Relaxed point defects in HgCd4S5 (R3m)

Each is one defect in a periodic cell, named by the atoms that it adds and removes. Nearby atoms may have rearranged, and its site needn't be the most stable one. Unless it was free, the lattice is the bulk crystal's, which may come from another functional.

Sb in place of one S atom (Cd28Hg7S34Sb, charge +1), relaxed in r2SCAN:
70
Lattice="-8.3297 -7.2137 0 2.0824 -10.8206 0 0 -2.4046 16.9828" pbc="T T T"
Hg -4.162 -14.333 0.032
Hg -2.187 -3.496 0.009
Hg -6.918 -11.421 0.143
Hg -2.717 -10.945 0.296
Hg -0.788 -6.829 0.634
S -6.229 -18.06 2.445
S -4.14 -7.284 2.525
S -4.068 -14.45 2.594
S -6.232 -10.867 2.573
S -2.055 -10.841 2.646
S -2.02 -3.669 2.551
S 0.01 -7.243 2.853
Cd -6.118 -15.723 3.374
Cd 0.081 -12.08 3.352
Cd -6.262 -8.442 3.365
Cd -4.094 -4.881 3.386
Cd -4.179 -12.082 3.493
Cd -2.155 -8.462 3.561
Cd 0.048 -4.76 3.576
S -6.23 -15.648 5.912
S 0.036 -12.013 5.887
S -6.231 -8.426 5.904
S -4.129 -4.802 5.915
S -4.14 -12.029 6.005
S -2.102 -8.423 6.059
S 0.018 -4.826 6.061
Cd -4.127 -16.838 6.727
Cd -6.211 -13.271 6.811
Cd -2.019 -13.227 6.773
Cd 0.021 -9.63 6.78
Cd -2.099 -6.002 6.839
Cd 0.016 -2.394 6.775
Cd -4.195 -9.633 6.855
S -4.106 -16.806 9.261
S -6.211 -13.228 9.343
S -2 -13.177 9.313
S 0.017 -9.594 9.321
S 0.04 -2.444 9.298
S -4.138 -9.605 9.389
S -2.098 -5.932 9.367
Cd -6.194 -18.055 9.965
Cd -4.08 -14.401 10.069
Cd -0.018 -7.171 10.08
Cd -6.215 -10.831 10.188
Cd -2.045 -10.804 10.209
Cd -4.146 -7.193 10.182
Cd -2.041 -3.548 10.261
S -6.125 -18.098 12.496
S -4.087 -14.397 12.619
S -0.021 -7.126 12.632
S -6.2 -10.81 12.73
S -4.081 -7.152 12.723
S 0.052 -14.281 12.819
S -2.044 -10.818 12.778
Cd -6.225 -15.636 13.033
Cd -2.024 -15.574 13.517
Cd -6.154 -8.392 13.509
Cd -2.012 -8.405 13.523
Cd -4.135 -12.037 13.553
Cd 0.13 -11.851 13.593
Cd 0.036 -4.76 13.562
Sb -6.471 -16.193 15.759
S -6.046 -8.374 16.047
S -2.079 -15.487 16.076
S -4.568 -12.323 16.065
S 0.567 -11.122 16.096
S -2.393 -8.371 16.078
S -0.071 -4.723 16.122
Hg -8.161 -9.495 16.834
Hg -4.358 -10.009 16.975

Sb in place of one S atom (Cd28Hg7S34Sb, charge +3), relaxed in r2SCAN:
70
Lattice="-8.3297 -7.2137 0 2.0824 -10.8206 0 0 -2.4046 16.9828" pbc="T T T"
Hg -4.257 -7.527 0.142
Hg -2.38 -3.55 0.084
Hg -6.464 -10.394 0.22
Hg -2.49 -11.163 0.281
Hg -0.883 -6.799 0.692
S -4.083 -14.404 2.417
S -6.15 -18.091 2.495
S -6.162 -10.85 2.612
S -1.976 -10.805 2.63
S -4.083 -7.266 2.626
S -2.014 -3.624 2.56
S 0.106 -7.22 2.783
Cd -4.136 -4.812 3.34
Cd -6.013 -15.733 3.374
Cd -4.065 -12.086 3.439
Cd 0.134 -12.04 3.416
Cd -6.199 -8.421 3.506
Cd 0.059 -4.739 3.53
Cd -2.051 -8.441 3.584
S -6.197 -15.621 5.902
S -4.131 -12 5.941
S 0.077 -11.979 5.939
S -4.151 -4.761 5.871
S -6.218 -8.387 6.017
S 0.032 -4.783 6.024
S -2.052 -8.394 6.068
Cd -2.016 -13.185 6.702
Cd -4.102 -16.78 6.78
Cd -6.196 -13.232 6.751
Cd -4.147 -9.621 6.816
Cd 0.059 -9.589 6.786
Cd -2.102 -5.95 6.759
Cd 0.03 -2.392 6.826
S -1.974 -13.133 9.241
S -6.203 -13.19 9.3
S -2.142 -5.914 9.294
S -4.097 -16.757 9.358
S -4.11 -9.593 9.351
S 0.039 -9.531 9.363
S 0.038 -2.394 9.395
Cd -6.196 -17.999 9.764
Cd -4.041 -14.296 10.003
Cd -0.045 -7.068 9.99
Cd -6.17 -10.801 10.136
Cd -2.032 -10.787 10.149
Cd -4.127 -7.216 10.174
Cd -2.081 -3.556 10.189
Cd -6.162 -15.388 12.592
S -3.98 -14.325 12.583
S -0.029 -7.109 12.567
S -6.222 -10.763 12.688
S -2.034 -10.824 12.708
S -4.073 -7.222 12.717
S -2.041 -3.595 12.742
S -6.166 -17.865 13.229
Cd -2.023 -15.664 13.52
Cd -4.161 -11.957 13.494
Cd -1.968 -8.443 13.479
Cd 0.076 -4.755 13.514
Cd -0.097 -12.111 13.626
Cd -6.041 -8.451 13.679
Sb 1.428 -9.607 15.424
S -2.306 -15.707 16.047
S -4.257 -12.232 16.045
S -2.349 -8.389 16.03
S -0.182 -4.907 16.045
S 0.275 -11.661 16.168
S -6.127 -8.567 16.175
Hg -4.614 -16.869 16.885
Hg -8.253 -9.71 16.897

Sb in place of one S atom (Cd28Hg7S34Sb, charge +2, atomic moments summing to 0.5 μB), relaxed in r2SCAN:
70
Lattice="-8.3297 -7.2137 0 2.0824 -10.8206 0 0 -2.4046 16.9828" pbc="T T T"
Hg -4.233 -7.405 0.078
Hg -2.272 -3.551 0.073
Hg -6.512 -10.34 0.244
Hg -2.572 -11.112 0.262
Hg -0.715 -6.746 0.642
S -6.193 -18.064 2.445
S -4.066 -14.433 2.542
S -6.185 -10.855 2.62
S -2.024 -10.81 2.624
S -4.134 -7.247 2.587
S -2.019 -3.622 2.569
S 0.045 -7.234 2.837
Cd -6.078 -15.719 3.387
Cd 0.1 -12.029 3.392
Cd -4.102 -4.828 3.415
Cd -4.086 -12.087 3.487
Cd -6.245 -8.403 3.462
Cd 0.036 -4.748 3.548
Cd -2.133 -8.439 3.556
S -6.219 -15.635 5.908
S 0.036 -12.007 5.911
S -4.127 -4.786 5.93
S -4.14 -12.014 5.984
S -6.228 -8.401 5.967
S -2.073 -8.415 6.044
S 0.031 -4.797 6.033
Cd -4.124 -16.802 6.761
Cd -6.209 -13.252 6.789
Cd -2.032 -13.21 6.779
Cd -4.168 -9.618 6.835
Cd 0.042 -9.621 6.782
Cd -2.079 -5.988 6.809
Cd 0.015 -2.381 6.8
S -4.102 -16.8 9.289
S -6.207 -13.231 9.32
S -2.027 -13.194 9.315
S 0.035 -9.612 9.317
S -2.085 -5.963 9.334
S 0.029 -2.428 9.323
S -4.137 -9.613 9.362
Cd -6.179 -18.041 9.997
Cd -0.003 -7.186 10.038
Cd -4.1 -14.401 10.097
Cd -6.216 -10.833 10.132
Cd -4.135 -7.206 10.145
Cd -2.045 -10.806 10.151
Cd -2.058 -3.579 10.189
S -6.13 -18.101 12.548
S -0.034 -7.156 12.598
S -4.128 -14.429 12.669
S -6.209 -10.827 12.686
S -2.052 -10.849 12.719
S -4.093 -7.199 12.693
S 0.019 -14.384 12.752
Cd -6.271 -15.645 13.034
Cd -2.026 -8.445 13.447
Cd -2.053 -15.631 13.487
Cd -4.152 -12.038 13.478
Cd 0.085 -11.969 13.46
Cd -6.144 -8.431 13.499
Cd 0.038 -4.781 13.462
Sb -6.739 -16.436 15.82
S 0.472 -11.422 15.984
S -6.078 -8.462 16.038
S -2.294 -8.361 16.026
S -0.17 -4.773 16.031
S -2.19 -15.647 16.052
S -4.297 -12.17 16.058
Hg -8.214 -9.55 16.842
Hg -4.362 -16.832 16.981
